Relaxed structures from a DFT study of these cases:
- off-center H on Si's site in MoSi2 (I4/mmm)
- interstitial H in MoSi2 (I4/mmm)
- off-center H on Mo's site in MoSi2 (I4/mmm)

They can include metastable forms and reference structures, such as a clean host or a free molecule. Learned potentials proposed many of the starting structures, and made any amorphous part.

A periodic cell (HMo75Si150), relaxed in r2SCAN:
226
Lattice="-16.0086 0 0 0 16.0086 0 -8.0043 8.0043 -11.7282" pbc="T T T"
Mo -8.004 8.008 -11.727
Mo -8.004 20.808 -11.727
Si -22.407 9.611 -10.438
Si -19.204 9.611 -10.438
Si -16.009 9.607 -10.44
Si -12.814 9.611 -10.438
Si -9.61 9.611 -10.438
Si -22.411 12.808 -10.44
Si -19.209 12.808 -10.44
Si -16.009 12.808 -10.439
Si -12.808 12.808 -10.44
Si -9.606 12.808 -10.44
Si -22.411 16.008 -10.44
Si -19.209 16.007 -10.44
Si -16.009 16.007 -10.439
Si -12.808 16.007 -10.44
Si -9.606 16.008 -10.44
Si -22.407 19.205 -10.438
Si -19.204 19.204 -10.438
Si -16.009 19.208 -10.44
Si -12.814 19.204 -10.438
Si -9.61 19.205 -10.438
Si -22.396 22.412 -10.422
Si -19.205 22.412 -10.438
Si -16.009 22.412 -10.44
Si -12.812 22.412 -10.438
Si -9.621 22.412 -10.422
Si -20.807 8.008 -9.104
Si -17.608 8.005 -9.106
Si -14.409 8.005 -9.106
Si -11.21 8.008 -9.104
Si -8.004 8.006 -9.102
Si -20.81 11.208 -9.106
Si -17.608 11.208 -9.106
Si -14.409 11.208 -9.106
Si -11.207 11.208 -9.106
Si -8.004 11.207 -9.106
Si -20.811 14.408 -9.107
Si -17.609 14.408 -9.106
Si -14.408 14.408 -9.106
Si -11.206 14.408 -9.107
Si -8.004 14.408 -9.107
Si -20.81 17.607 -9.106
Si -17.608 17.608 -9.106
Si -14.409 17.608 -9.106
Si -11.207 17.607 -9.106
Si -8.004 17.608 -9.106
Si -20.807 20.807 -9.104
Si -17.608 20.811 -9.106
Si -14.409 20.811 -9.106
Si -11.21 20.807 -9.104
Si -8.004 20.809 -9.102
Mo -19.21 6.403 -7.82
Mo -16.009 6.403 -7.819
Mo -12.807 6.403 -7.82
Mo -9.606 6.403 -7.82
Mo -6.403 6.403 -7.82
Mo -19.21 9.605 -7.819
Mo -16.009 9.605 -7.819
Mo -12.807 9.605 -7.819
Mo -9.605 9.605 -7.82
Mo -6.403 9.605 -7.82
Mo -19.21 12.807 -7.818
Mo -16.009 12.808 -7.816
Mo -12.807 12.807 -7.818
Mo -9.605 12.807 -7.819
Mo -6.403 12.807 -7.819
Mo -19.21 16.008 -7.818
Mo -16.009 16.008 -7.816
Mo -12.807 16.008 -7.818
Mo -9.605 16.009 -7.819
Mo -6.403 16.009 -7.819
Mo -19.21 19.21 -7.819
Mo -16.009 19.21 -7.819
Mo -12.807 19.21 -7.819
Mo -9.605 19.211 -7.82
Mo -6.403 19.211 -7.82
Si -17.609 4.803 -6.531
Si -14.408 4.803 -6.531
Si -11.206 4.803 -6.53
Si -8.004 4.803 -6.531
Si -4.802 4.803 -6.53
Si -17.609 8.004 -6.531
Si -14.408 8.004 -6.531
Si -11.206 8.004 -6.53
Si -8.004 8.004 -6.531
Si -4.802 8.004 -6.53
Si -17.61 11.205 -6.531
Si -14.408 11.205 -6.531
Si -11.205 11.206 -6.531
Si -8.004 11.206 -6.531
Si -4.803 11.206 -6.531
Si -17.61 14.408 -6.53
Si -14.407 14.408 -6.53
Si -11.205 14.408 -6.532
Si -8.004 14.408 -6.532
Si -4.804 14.408 -6.532
Si -17.61 17.61 -6.531
Si -14.408 17.61 -6.531
Si -11.205 17.61 -6.531
Si -8.004 17.609 -6.531
Si -4.803 17.61 -6.531
Si -19.211 6.403 -5.197
Si -16.009 6.403 -5.198
Si -12.807 6.403 -5.197
Si -9.605 6.403 -5.197
Si -6.404 6.403 -5.197
Si -19.212 9.602 -5.199
Si -16.009 9.601 -5.199
Si -12.805 9.602 -5.199
Si -9.603 9.603 -5.199
Si -6.405 9.603 -5.199
Si -19.212 12.807 -5.201
Si -16.009 12.807 -5.199
Si -12.806 12.807 -5.201
Si -9.604 12.806 -5.199
Si -6.405 12.806 -5.199
Si -19.212 16.008 -5.201
Si -16.009 16.008 -5.199
Si -12.806 16.008 -5.201
Si -9.604 16.009 -5.199
Si -6.405 16.009 -5.199
Si -19.212 19.213 -5.199
Si -16.009 19.214 -5.199
Si -12.805 19.213 -5.199
Si -9.603 19.213 -5.199
Si -6.405 19.213 -5.199
Mo -17.61 4.803 -3.91
Mo -14.407 4.803 -3.91
Mo -11.205 4.803 -3.91
Mo -8.004 4.803 -3.91
Mo -4.803 4.803 -3.91
Mo -17.61 8.004 -3.91
Mo -14.407 8.004 -3.91
Mo -11.205 8.004 -3.91
Mo -8.004 8.004 -3.91
Mo -4.803 8.004 -3.91
Mo -17.611 11.204 -3.911
Mo -14.406 11.204 -3.911
Mo -11.203 11.204 -3.911
Mo -8.004 11.205 -3.91
Mo -4.805 11.204 -3.911
Mo -17.613 14.408 -3.9
Mo -14.404 14.408 -3.9
Mo -11.205 14.408 -3.91
Mo -8.004 14.408 -3.909
Mo -4.804 14.408 -3.91
Mo -17.611 17.612 -3.911
Mo -14.406 17.612 -3.911
Mo -11.203 17.612 -3.911
Mo -8.004 17.611 -3.91
Mo -4.805 17.612 -3.911
Si -16.009 3.207 -2.623
Si -12.805 3.207 -2.622
Si -9.604 3.204 -2.622
Si -6.405 3.204 -2.622
Si -3.204 3.207 -2.622
Si -16.009 6.403 -2.622
Si -12.806 6.403 -2.622
Si -9.605 6.403 -2.621
Si -6.404 6.403 -2.621
Si -3.202 6.403 -2.622
Si -16.009 9.6 -2.623
Si -12.805 9.6 -2.622
Si -9.604 9.603 -2.622
Si -6.405 9.603 -2.622
Si -3.204 9.6 -2.622
Si -16.009 12.779 -2.639
Si -12.788 12.781 -2.635
Si -9.602 12.804 -2.623
Si -6.407 12.804 -2.623
Si -3.22 12.781 -2.635
Si -16.009 16.036 -2.639
Si -12.788 16.034 -2.635
Si -9.602 16.011 -2.623
Si -6.407 16.011 -2.623
Si -3.22 16.034 -2.635
Si -14.404 1.609 -1.289
Si -11.2 1.607 -1.287
Si -8.004 1.603 -1.288
Si -4.809 1.607 -1.287
Si -1.605 1.609 -1.289
Si -14.407 4.804 -1.287
Si -11.204 4.804 -1.288
Si -8.004 4.804 -1.288
Si -4.804 4.804 -1.288
Si -1.602 4.804 -1.287
Si -14.407 8.003 -1.287
Si -11.204 8.003 -1.288
Si -8.004 8.003 -1.288
Si -4.804 8.003 -1.288
Si -1.602 8.003 -1.287
Si -14.404 11.198 -1.289
Si -11.2 11.2 -1.287
Si -8.004 11.204 -1.288
Si -4.809 11.2 -1.287
Si -1.605 11.198 -1.289
Si -14.261 14.408 -1.326
Si -11.193 14.408 -1.29
Si -8.004 14.408 -1.288
Si -4.816 14.408 -1.29
Si -1.748 14.408 -1.326
H -16.009 14.408 -0.902
Mo -12.806 0.001 0
Mo -9.605 0.001 0
Mo -6.403 0.001 0
Mo -3.203 0.001 0
Mo -12.805 3.201 0
Mo -9.604 3.203 0.001
Mo -6.404 3.203 0.001
Mo -3.203 3.201 0
Mo 0 3.199 -0.001
Mo -12.806 6.403 0
Mo -9.605 6.403 0.001
Mo -6.404 6.403 0.001
Mo -3.202 6.403 0
Mo 0 6.403 0
Mo -12.805 9.605 0
Mo -9.604 9.604 0.001
Mo -6.404 9.604 0.001
Mo -3.203 9.605 0
Mo 0 9.608 -0.001
Mo -12.806 12.805 0
Mo -9.605 12.806 0
Mo -6.403 12.806 0
Mo -3.203 12.805 0

A periodic cell (HMo74Si150), relaxed in r2SCAN:
225
Lattice="-16.0086 0 0 0 16.0086 0 -8.0043 8.0043 -11.7282" pbc="T T T"
Mo -20.8 11.218 -11.726
Mo -11.218 11.218 -11.726
Mo -20.8 20.8 -11.726
Mo -11.218 20.8 -11.726
Si -22.462 9.555 -10.484
Si -9.555 9.555 -10.484
Si -22.462 22.462 -10.484
Si -9.555 22.462 -10.484
Si -19.212 9.615 -10.435
Si -16.009 9.607 -10.441
Si -12.805 9.615 -10.435
Si -22.402 12.805 -10.435
Si -19.205 12.812 -10.439
Si -16.009 12.807 -10.441
Si -12.812 12.812 -10.439
Si -9.615 12.805 -10.435
Si -22.411 16.009 -10.441
Si -19.21 16.009 -10.441
Si -16.009 16.009 -10.443
Si -12.807 16.009 -10.441
Si -9.607 16.009 -10.441
Si -22.402 19.212 -10.435
Si -19.205 19.205 -10.439
Si -16.009 19.21 -10.441
Si -12.812 19.205 -10.439
Si -9.615 19.212 -10.435
Si -19.212 22.402 -10.435
Si -16.009 22.411 -10.441
Si -12.805 22.402 -10.435
Si -20.809 8.004 -9.114
Si -17.611 8.004 -9.106
Si -14.406 8.004 -9.106
Si -11.208 8.004 -9.114
Si -8.004 8.004 -9.103
Si -20.827 11.19 -9.114
Si -17.61 11.206 -9.106
Si -14.407 11.206 -9.106
Si -11.19 11.19 -9.114
Si -8.004 11.208 -9.114
Si -20.811 14.407 -9.106
Si -17.61 14.407 -9.108
Si -14.407 14.407 -9.108
Si -11.206 14.407 -9.106
Si -8.004 14.406 -9.106
Si -20.811 17.61 -9.106
Si -17.61 17.61 -9.108
Si -14.407 17.61 -9.108
Si -11.206 17.61 -9.106
Si -8.004 17.611 -9.106
Si -20.827 20.827 -9.114
Si -17.61 20.811 -9.106
Si -14.407 20.811 -9.106
Si -11.19 20.827 -9.114
Si -8.004 20.809 -9.114
Mo -19.211 6.403 -7.817
Mo -16.009 6.404 -7.819
Mo -12.806 6.403 -7.817
Mo -9.601 6.408 -7.828
Mo -6.408 6.408 -7.828
Mo -19.211 9.606 -7.817
Mo -16.009 9.605 -7.819
Mo -12.806 9.606 -7.817
Mo -9.601 9.601 -7.828
Mo -6.408 9.601 -7.828
Mo -19.212 12.806 -7.819
Mo -16.009 12.808 -7.817
Mo -12.806 12.806 -7.819
Mo -9.606 12.806 -7.817
Mo -6.403 12.806 -7.817
Mo -19.209 16.009 -7.817
Mo -16.009 16.009 -7.817
Mo -12.808 16.009 -7.817
Mo -9.605 16.009 -7.819
Mo -6.404 16.009 -7.819
Mo -19.212 19.212 -7.819
Mo -16.009 19.209 -7.817
Mo -12.806 19.212 -7.819
Mo -9.606 19.211 -7.817
Mo -6.403 19.211 -7.817
Si -17.611 4.804 -6.532
Si -14.406 4.804 -6.532
Si -11.203 4.806 -6.534
Si -8.004 4.8 -6.531
Si -4.806 4.806 -6.534
Si -17.61 8.004 -6.531
Si -14.407 8.004 -6.531
Si -11.209 8.004 -6.531
Si -8.004 8.004 -6.538
Si -4.8 8.004 -6.531
Si -17.611 11.204 -6.532
Si -14.406 11.204 -6.532
Si -11.203 11.203 -6.534
Si -8.004 11.209 -6.531
Si -4.806 11.203 -6.534
Si -17.616 14.401 -6.535
Si -14.401 14.401 -6.535
Si -11.204 14.406 -6.532
Si -8.004 14.407 -6.531
Si -4.804 14.406 -6.532
Si -17.616 17.616 -6.535
Si -14.401 17.616 -6.535
Si -11.204 17.611 -6.532
Si -8.004 17.61 -6.531
Si -4.804 17.611 -6.532
Si -19.211 6.403 -5.197
Si -16.009 6.404 -5.197
Si -12.806 6.403 -5.197
Si -9.605 6.404 -5.2
Si -6.404 6.404 -5.2
Si -19.211 9.606 -5.197
Si -16.009 9.605 -5.197
Si -12.806 9.606 -5.197
Si -9.605 9.605 -5.2
Si -6.404 9.605 -5.2
Si -19.216 12.801 -5.199
Si -16.009 12.798 -5.197
Si -12.801 12.801 -5.199
Si -9.606 12.806 -5.197
Si -6.403 12.806 -5.197
Si -19.22 16.009 -5.197
Si -16.009 16.009 -5.25
Si -12.798 16.009 -5.197
Si -9.605 16.009 -5.197
Si -6.404 16.009 -5.197
Si -19.216 19.216 -5.199
Si -16.009 19.22 -5.197
Si -12.801 19.216 -5.199
Si -9.606 19.211 -5.197
Si -6.403 19.211 -5.197
Mo -17.611 4.8 -3.91
Mo -14.406 4.8 -3.91
Mo -11.205 4.803 -3.908
Mo -8.004 4.804 -3.911
Mo -4.803 4.803 -3.908
Mo -17.609 8.004 -3.909
Mo -14.408 8.004 -3.909
Mo -11.205 8.004 -3.911
Mo -8.004 8.004 -3.916
Mo -4.804 8.004 -3.911
Mo -17.611 11.208 -3.91
Mo -14.406 11.208 -3.91
Mo -11.205 11.205 -3.908
Mo -8.004 11.205 -3.911
Mo -4.803 11.205 -3.908
Mo -17.606 14.411 -3.898
Mo -14.411 14.411 -3.898
Mo -11.208 14.406 -3.91
Mo -8.004 14.408 -3.909
Mo -4.8 14.406 -3.91
Mo -17.606 17.606 -3.898
Mo -14.411 17.606 -3.898
Mo -11.208 17.611 -3.91
Mo -8.004 17.609 -3.909
Mo -4.8 17.611 -3.91
Si -16.009 16.009 -2.787
Si -16.009 3.195 -2.608
Si -12.801 3.207 -2.621
Si -9.602 3.204 -2.621
Si -6.407 3.204 -2.621
Si -3.207 3.207 -2.621
Si -16.009 6.402 -2.623
Si -12.804 6.407 -2.621
Si -9.605 6.404 -2.622
Si -6.404 6.404 -2.622
Si -3.204 6.407 -2.621
Si -16.009 9.607 -2.623
Si -12.804 9.602 -2.621
Si -9.605 9.605 -2.622
Si -6.404 9.605 -2.622
Si -3.204 9.602 -2.621
Si -16.009 12.814 -2.608
Si -12.801 12.801 -2.621
Si -9.602 12.804 -2.621
Si -6.407 12.804 -2.621
Si -3.207 12.801 -2.621
Si -12.814 16.009 -2.608
Si -9.607 16.009 -2.623
Si -6.402 16.009 -2.623
Si -3.195 16.009 -2.608
Si -11.203 1.611 -1.291
Si -8.004 1.601 -1.286
Si -4.806 1.611 -1.291
Si -14.358 1.651 -1.259
Si -1.651 1.651 -1.259
Si -14.398 4.806 -1.291
Si -11.204 4.805 -1.284
Si -8.004 4.804 -1.286
Si -4.805 4.805 -1.284
Si -1.611 4.806 -1.291
Si -14.407 8.004 -1.286
Si -11.205 8.004 -1.286
Si -8.004 8.004 -1.288
Si -4.804 8.004 -1.286
Si -1.601 8.004 -1.286
Si -14.398 11.203 -1.291
Si -11.204 11.204 -1.284
Si -8.004 11.205 -1.286
Si -4.805 11.204 -1.284
Si -1.611 11.203 -1.291
Si -14.358 14.358 -1.259
Si -11.203 14.398 -1.291
Si -8.004 14.407 -1.286
Si -4.806 14.398 -1.291
Si -1.651 14.358 -1.259
H -16.009 16.009 -1.25
Mo -9.62 0 -0.001
Mo -6.388 0 -0.001
Mo -16.009 3.198 -0.004
Mo -9.603 3.202 0.001
Mo -6.406 3.202 0.001
Mo -12.807 6.406 0.001
Mo -9.604 6.404 0
Mo -6.404 6.404 0
Mo -3.202 6.406 0.001
Mo 0 6.388 -0.001
Mo -12.807 9.603 0.001
Mo -9.604 9.604 0
Mo -6.404 9.604 0
Mo -3.202 9.603 0.001
Mo 0 9.62 -0.001
Mo -16.009 12.81 -0.004
Mo -9.603 12.807 0.001
Mo -6.406 12.807 0.001
Mo -12.81 16.009 -0.004
Mo -3.198 16.009 -0.004

A periodic cell (HMo74Si150), relaxed in r2SCAN:
225
Lattice="-16.0086 0 0 0 16.0086 0 -8.0043 8.0043 -11.7282" pbc="T T T"
Si -9.566 9.568 -10.473
Si -9.566 22.449 -10.473
Si -22.445 9.621 -10.433
Si -19.213 9.617 -10.436
Si -16.008 9.606 -10.442
Si -12.801 9.613 -10.437
Si -22.406 12.811 -10.433
Si -19.208 12.811 -10.441
Si -16.007 12.807 -10.442
Si -12.803 12.803 -10.444
Si -9.618 12.807 -10.436
Si -22.413 16.009 -10.441
Si -19.209 16.009 -10.441
Si -16.007 16.009 -10.44
Si -12.807 16.009 -10.441
Si -9.607 16.009 -10.441
Si -22.406 19.207 -10.433
Si -19.208 19.206 -10.441
Si -16.007 19.211 -10.442
Si -12.803 19.214 -10.444
Si -9.618 19.21 -10.436
Si -22.445 22.396 -10.433
Si -19.213 22.4 -10.436
Si -16.008 22.411 -10.442
Si -12.801 22.404 -10.437
Si -20.82 8.004 -9.107
Si -17.612 8.004 -9.106
Si -14.405 8.004 -9.107
Si -11.206 8.004 -9.112
Si -7.999 8.004 -9.104
Si -20.821 11.2 -9.107
Si -17.609 11.207 -9.107
Si -14.407 11.205 -9.108
Si -11.192 11.191 -9.114
Si -8.013 11.216 -9.105
Si -20.811 14.409 -9.106
Si -17.609 14.408 -9.107
Si -14.407 14.406 -9.108
Si -11.208 14.408 -9.107
Si -8.006 14.407 -9.105
Si -20.811 17.608 -9.106
Si -17.609 17.609 -9.107
Si -14.407 17.611 -9.108
Si -11.208 17.609 -9.107
Si -8.006 17.61 -9.105
Si -20.821 20.817 -9.107
Si -17.609 20.811 -9.107
Si -14.407 20.812 -9.108
Si -11.192 20.826 -9.114
Si -8.013 20.801 -9.105
Mo -19.216 6.405 -7.821
Mo -16.01 6.405 -7.821
Mo -12.806 6.403 -7.817
Mo -9.6 6.407 -7.825
Mo -6.407 6.403 -7.819
Mo -19.216 9.604 -7.821
Mo -16.01 9.604 -7.821
Mo -12.806 9.605 -7.817
Mo -9.6 9.601 -7.825
Mo -6.407 9.606 -7.819
Mo -19.213 12.804 -7.822
Mo -16.009 12.807 -7.819
Mo -12.805 12.804 -7.821
Mo -9.606 12.807 -7.816
Mo -6.403 12.808 -7.815
Mo -19.21 16.009 -7.819
Mo -16.008 16.009 -7.813
Mo -12.809 16.009 -7.817
Mo -9.606 16.009 -7.819
Mo -6.404 16.009 -7.819
Mo -19.213 19.213 -7.822
Mo -16.009 19.211 -7.819
Mo -12.805 19.213 -7.821
Mo -9.606 19.21 -7.816
Mo -6.403 19.209 -7.815
Si -17.613 4.804 -6.534
Si -14.407 4.805 -6.534
Si -11.205 4.804 -6.533
Si -8.005 4.797 -6.526
Si -4.804 4.802 -6.528
Si -17.612 8.004 -6.532
Si -14.407 8.004 -6.532
Si -11.209 8.004 -6.53
Si -8.005 8.004 -6.536
Si -4.801 8.004 -6.526
Si -17.613 11.205 -6.534
Si -14.407 11.204 -6.534
Si -11.205 11.204 -6.533
Si -8.005 11.211 -6.526
Si -4.804 11.207 -6.528
Si -17.611 14.406 -6.532
Si -14.407 14.405 -6.533
Si -11.207 14.406 -6.532
Si -8.005 14.408 -6.529
Si -4.803 14.407 -6.531
Si -17.611 17.611 -6.532
Si -14.407 17.612 -6.533
Si -11.207 17.611 -6.532
Si -8.005 17.609 -6.529
Si -4.803 17.61 -6.531
Si -19.214 6.403 -5.197
Si -16.01 6.404 -5.2
Si -12.807 6.404 -5.198
Si -9.605 6.404 -5.198
Si -6.403 6.401 -5.194
Si -19.214 9.605 -5.197
Si -16.01 9.604 -5.2
Si -12.807 9.605 -5.198
Si -9.605 9.605 -5.198
Si -6.403 9.607 -5.194
Si -19.211 12.807 -5.197
Si -16.01 12.801 -5.203
Si -12.809 12.805 -5.202
Si -9.605 12.806 -5.197
Si -6.401 12.808 -5.194
Si -19.215 16.009 -5.2
Si -16.009 16.009 -5.192
Si -12.806 16.009 -5.203
Si -9.604 16.009 -5.199
Si -6.402 16.009 -5.197
Si -19.211 19.21 -5.197
Si -16.01 19.216 -5.203
Si -12.809 19.212 -5.202
Si -9.605 19.212 -5.197
Si -6.401 19.209 -5.194
Mo -17.612 4.805 -3.914
Mo -14.407 4.804 -3.913
Mo -11.207 4.802 -3.908
Mo -8.005 4.803 -3.909
Mo -4.801 4.8 -3.906
Mo -17.611 8.004 -3.91
Mo -14.409 8.004 -3.909
Mo -11.205 8.004 -3.91
Mo -8.004 8.004 -3.913
Mo -4.804 8.004 -3.91
Mo -17.612 11.204 -3.914
Mo -14.407 11.205 -3.913
Mo -11.207 11.207 -3.908
Mo -8.005 11.206 -3.909
Mo -4.801 11.208 -3.906
Mo -17.607 14.409 -3.909
Mo -14.411 14.407 -3.898
Mo -11.209 14.408 -3.91
Mo -8.005 14.408 -3.908
Mo -4.801 14.408 -3.911
Mo -17.607 17.608 -3.909
Mo -14.411 17.61 -3.898
Mo -11.209 17.61 -3.91
Mo -8.005 17.609 -3.908
Mo -4.801 17.609 -3.911
Si -16.032 3.22 -2.628
Si -12.801 3.207 -2.628
Si -9.602 3.203 -2.622
Si -6.402 3.201 -2.62
Si -3.188 3.186 -2.613
Si -16.012 6.404 -2.624
Si -12.806 6.406 -2.623
Si -9.605 6.404 -2.621
Si -6.402 6.402 -2.62
Si -3.204 6.404 -2.621
Si -16.012 9.604 -2.624
Si -12.806 9.602 -2.623
Si -9.605 9.605 -2.621
Si -6.402 9.607 -2.62
Si -3.204 9.605 -2.621
Si -16.032 12.789 -2.628
Si -12.801 12.802 -2.628
Si -9.602 12.805 -2.622
Si -6.402 12.807 -2.62
Si -3.188 12.823 -2.613
Si -16.023 16.009 -2.636
Si -12.787 16.009 -2.635
Si -9.605 16.009 -2.623
Si -6.4 16.009 -2.622
Si -3.202 16.009 -2.616
Si -11.204 1.614 -1.293
Si -8.002 1.602 -1.287
Si -4.796 1.608 -1.291
Si -1.55 1.554 -1.253
Si -14.428 1.692 -1.304
Si -14.402 4.81 -1.295
Si -11.205 4.806 -1.284
Si -8.003 4.803 -1.286
Si -4.8 4.799 -1.284
Si -1.614 4.803 -1.291
Si -14.409 8.004 -1.287
Si -11.205 8.004 -1.286
Si -8.002 8.004 -1.287
Si -4.803 8.004 -1.286
Si -1.604 8.004 -1.287
Si -14.402 11.199 -1.295
Si -11.205 11.202 -1.284
Si -8.003 11.206 -1.286
Si -4.8 11.209 -1.284
Si -1.614 11.206 -1.291
Si -14.428 14.317 -1.304
Si -11.204 14.395 -1.293
Si -8.002 14.407 -1.287
Si -4.796 14.4 -1.291
Si -1.55 14.455 -1.253
H -14.572 16.009 -0.506
Mo -9.63 0 -0.002
Mo -6.392 0 0
Mo -3.195 0 0.001
Mo -12.808 3.199 -0.001
Mo -9.607 3.2 0
Mo -6.406 3.199 0
Mo -3.202 3.204 0
Mo 0 3.206 0
Mo -12.808 6.404 0
Mo -9.605 6.403 0
Mo -6.403 6.403 0.001
Mo -3.201 6.406 0
Mo -0.001 6.39 0
Mo -12.808 9.605 0
Mo -9.605 9.605 0
Mo -6.403 9.606 0.001
Mo -3.201 9.603 0
Mo -0.001 9.619 0
Mo -12.808 12.809 -0.001
Mo -9.607 12.809 0
Mo -6.406 12.809 0
Mo -3.202 12.804 0
Mo 0 12.802 0
Mo -12.861 16.009 -0.011
